Relaxed crystal structures

LaHfNbO5 (R-3m), relaxed in r2SCAN:
{"group": "R-3m", "cell": {"a": 5.632, "c": 24.662}, "sites": [["La", "6c", 0, 0, 0.088], ["Hf", "6c", 0, 0, 0.3418], ["Nb", "6c", 0, 0, 0.2154], ["O", "3a", 0, 0, 0], ["O", "9d", 0.5, 0, 0.5], ["O", "18h", 0.1594, 0.8406, 0.2791]]}

LaHfNbO5 (Pca21), relaxed in r2SCAN:
{"group": "Pca2_1", "cell": {"a": 5.875, "b": 14.026, "c": 5.274}, "sites": [["La", "4a", 0.9828, 0.2666, 0.745], ["Hf", "4a", 0.0719, 0.0874, 0.2983], ["Nb", "4a", 0.8757, 0.4983, 0.3523], ["O", "4a", 0.8467, 0.1881, 0.3892], ["O", "4a", 0.2017, 0.1755, 1.0211], ["O", "4a", 0.1334, 0.0112, 0.6306], ["O", "4a", 0.8722, 0.4069, 0.0182], ["O", "4a", 0.3697, 0.4099, 0.0206]]}

LaHfNbO5 (Pbam), relaxed in r2SCAN:
{"group": "Pbam", "cell": {"a": 8.165, "b": 9.098, "c": 5.903}, "sites": [["La", "4g", 0.142, 0.1695, 0], ["Nb", "4f", 0, 0.5, 0.2117], ["Hf", "4h", 0.3746, 0.3576, 0.5], ["O", "4e", 0, 0, 0.2798], ["O", "4g", 0.1937, 0.4343, 0], ["O", "4h", 0.1511, 0.4201, 0.5], ["O", "8i", 0.3949, 0.2079, 0.2476]]}

LaHfNbO5 (Pbca), relaxed in r2SCAN:
{"group": "Pbca", "cell": {"a": 28.059, "b": 5.637, "c": 5.245}, "sites": [["La", "8c", 0.1326, 0.9942, 0.1968], ["Hf", "8c", 0.0395, 0.0412, 0.7469], ["Nb", "8c", 0.2491, 0.8762, 0.7862], ["O", "8c", 0.1019, 0.8677, 0.798], ["O", "8c", 0.0782, 0.209, 0.4595], ["O", "8c", 0.0103, 0.7584, 1.0017], ["O", "8c", 0.2033, 0.8734, 0.4529], ["O", "8c", 0.2038, 0.3681, 0.4562]]}

LaHfNbO5 (Pca21), relaxed in r2SCAN+rVV10:
{"group": "Pca2_1", "cell": {"a": 5.856, "b": 13.989, "c": 5.259}, "sites": [["La", "4a", 0.9835, 0.267, 0.745], ["Hf", "4a", 0.071, 0.0874, 0.2978], ["Nb", "4a", 0.8759, 0.4982, 0.3518], ["O", "4a", 0.8455, 0.1882, 0.3896], ["O", "4a", 0.2021, 0.1758, 0.0212], ["O", "4a", 0.1351, 0.0108, 0.6292], ["O", "4a", 0.8721, 0.4066, 0.0187], ["O", "4a", 0.3689, 0.4096, 0.0195]]}

LaHfNbO5 (Pbca), relaxed in r2SCAN+rVV10:
{"group": "Pbca", "cell": {"a": 27.946, "b": 5.624, "c": 5.227}, "sites": [["La", "8c", 0.1326, 0.9946, 0.1978], ["Hf", "8c", 0.0394, 0.0405, 0.7463], ["Nb", "8c", 0.249, 0.8764, 0.7864], ["O", "8c", 0.1025, 0.8695, 0.7945], ["O", "8c", 0.078, 0.2093, 0.4585], ["O", "8c", 0.0107, 0.7584, 0.0011], ["O", "8c", 0.2031, 0.8731, 0.454], ["O", "8c", 0.2036, 0.3675, 0.4561]]}

LaHfNbO5 (P3), relaxed in r2SCAN:
{"group": "P3", "cell": {"a": 7.753, "c": 15.336}, "sites": [["Nb", "1b", "1/3", "2/3", 0], ["Nb", "3d", 0.7656, 0.8156, 0.0039], ["Nb", "3d", 0.9043, 0.5254, 0.0074], ["O", "1a", 0, 0, 0.0844], ["O", "3d", 0.4263, 0.1405, 0.0902], ["O", "3d", 0.5654, 0.8531, 0.0878], ["O", "1a", 0, 0, 0.9234], ["O", "3d", 0.4345, 0.141, 0.9231], ["O", "3d", 0.5653, 0.8664, 0.9108], ["La", "3d", 0.4801, -0.0095, 0.2224], ["Hf", "3d", 0.1749, 0.3347, 0.4113], ["La", "1c", "2/3", "1/3", 0.4177], ["La", "3d", 0.8122, 0.6821, 0.6086], ["Hf", "1b", "1/3", "2/3", 0.6148], ["Hf", "3d", 0.5015, 0.0316, 0.8088], ["O", "3d", 0.1824, 0.3462, 0.2778], ["O", "3d", 0.8678, 0.7432, 0.4421], ["O", "3d", 0.215, 0.4004, 0.5488], ["O", "3d", 0.4722, 0.954, 0.3954], ["O", "3d", 0.3747, 0.8915, 0.7028], ["O", "3d", 0.8094, 0.5748, 0.762], ["O", "1c", "2/3", "1/3", 0.2641], ["O", "1c", "2/3", "1/3", 0.5691], ["O", "1a", 0, 0, 0.6478]]}

LaHfNbO5 (P2/c), relaxed in r2SCAN:
{"group": "P2/c", "cell": {"a": 28.198, "b": 5.887, "c": 5.302, "beta": 90.58}, "sites": [["La", "2e", 0, 0.7265, 0.75], ["O", "4g", 0.0501, 0.5858, 0.4227], ["O", "4g", 0.0541, 0.945, 0.0239], ["Hf", "4g", 0.0925, 0.8224, 0.316], ["O", "4g", 0.1377, 0.8861, 0.6356], ["O", "4g", 0.1485, 0.3779, 0.6607], ["Hf", "4g", 0.1792, 0.3238, 0.3182], ["O", "4g", 0.2284, 0.4525, 0.0541], ["O", "4g", 0.2357, 0.1063, 0.4014], ["La", "4g", 0.2655, 0.2327, 0.7757], ["O", "4g", 0.3478, 0.125, 0.0473], ["O", "4g", 0.3491, 0.6225, 0.0554], ["Nb", "4g", 0.3908, 0.126, 0.3852], ["Nb", "4g", 0.3924, 0.626, 0.3864], ["O", "4g", 0.4378, 0.1129, 0.0507], ["O", "4g", 0.4405, 0.6204, 0.0599], ["La", "2f", 0.5, 0.7068, 0.75]]}

LaHfNbO5 (Cmc21), relaxed in r2SCAN:
{"group": "Cmc2_1", "cell": {"a": 28.056, "b": 5.877, "c": 5.273}, "sites": [["La", "8b", 0.1167, 0.7323, 0.745], ["Hf", "8b", 0.2063, 0.8222, 0.2981], ["Nb", "4a", 0, 0.6263, 0.3486], ["Nb", "4a", 0, 0.1249, 0.3515], ["O", "8b", 0.156, 0.5969, 0.3891], ["O", "8b", 0.1622, 0.9517, 0.0207], ["O", "8b", 0.2444, 0.8832, 0.6306], ["O", "8b", 0.0461, 0.6201, 0.0165], ["O", "8b", 0.0455, 0.1223, 0.0175]]}

LaHfNbO5 (P42/m), relaxed in r2SCAN:
{"group": "P4_2/m", "cell": {"a": 8.703, "c": 5.699}, "sites": [["La", "4j", 0.1814, 0.8809, 0], ["Hf", "4j", 0.6193, 0.6689, 0], ["Nb", "4i", 0, 0.5, 0.2188], ["O", "2e", 0, 0, 0.25], ["O", "2f", 0.5, 0.5, 0.25], ["O", "8k", 0.1132, 0.6842, 0.2841], ["O", "8k", 0.7799, 0.598, 0.2412]]}

LaHfVO5 (Pca21), no spin, relaxed in r2SCAN:
{"group": "Pca2_1", "cell": {"a": 5.433, "b": 14.056, "c": 5.123}, "sites": [["La", "4a", 1.0021, 0.2732, 0.745], ["Hf", "4a", 0.0362, 0.0812, 0.2939], ["V", "4a", 0.8773, 0.4984, 0.3278], ["O", "4a", 0.862, 0.2074, 0.354], ["O", "4a", 0.2023, 0.1591, 1.0054], ["O", "4a", 0.2384, -0.0187, 0.5448], ["O", "4a", 0.8707, 0.4152, -0.0056], ["O", "4a", 0.3664, 0.4157, -0.0077]]}

LaHfNbO5 (P21), relaxed in r2SCAN:
{"group": "P2_1", "cell": {"a": 5.814, "b": 5.146, "c": 14.183, "beta": 94.73}, "sites": [["La", "2a", 0.046, 0, 0.2665], ["La", "2a", 0.4533, 0.0523, 0.7307], ["Hf", "2a", 0.0505, 0.0262, 0.9099], ["Hf", "2a", 0.4501, 0.0256, 0.0902], ["Nb", "2a", 0.1241, 0.9351, 0.5014], ["Nb", "2a", 0.3758, 0.4373, 0.5021], ["O", "2a", 0.1025, 0.8898, 0.7793], ["O", "2a", 0.1118, 0.2634, 0.4122], ["O", "2a", 0.1223, 0.2118, 0.041], ["O", "2a", 0.1457, 0.2721, 0.5959], ["O", "2a", 0.2329, 0.7245, 0.1465], ["O", "2a", 0.2673, 0.3271, 0.8537], ["O", "2a", 0.3508, 0.7687, 0.4055], ["O", "2a", 0.377, 0.8393, 0.9593], ["O", "2a", 0.3927, 0.7729, 0.5895], ["O", "2a", 0.3979, 0.164, 0.2203]]}

LaHfNbO5 (P21), relaxed in r2SCAN+rVV10:
{"group": "P2_1", "cell": {"a": 5.798, "b": 5.131, "c": 14.123, "beta": 94.75}, "sites": [["La", "2a", 0.0464, 0, 0.2664], ["La", "2a", 0.4531, 0.0544, 0.7308], ["Hf", "2a", 0.0497, 0.0269, 0.9098], ["Hf", "2a", 0.4507, 0.0268, 0.0902], ["Nb", "2a", 0.124, 0.9364, 0.5015], ["Nb", "2a", 0.3759, 0.4385, 0.5021], ["O", "2a", 0.0995, 0.8942, 0.7781], ["O", "2a", 0.1119, 0.265, 0.4118], ["O", "2a", 0.121, 0.2096, 0.0421], ["O", "2a", 0.1459, 0.2733, 0.5963], ["O", "2a", 0.2357, 0.7237, 0.1458], ["O", "2a", 0.2647, 0.3296, 0.8545], ["O", "2a", 0.3502, 0.7701, 0.4051], ["O", "2a", 0.3782, 0.8432, 0.9583], ["O", "2a", 0.3927, 0.7736, 0.5899], ["O", "2a", 0.401, 0.1618, 0.2215]]}
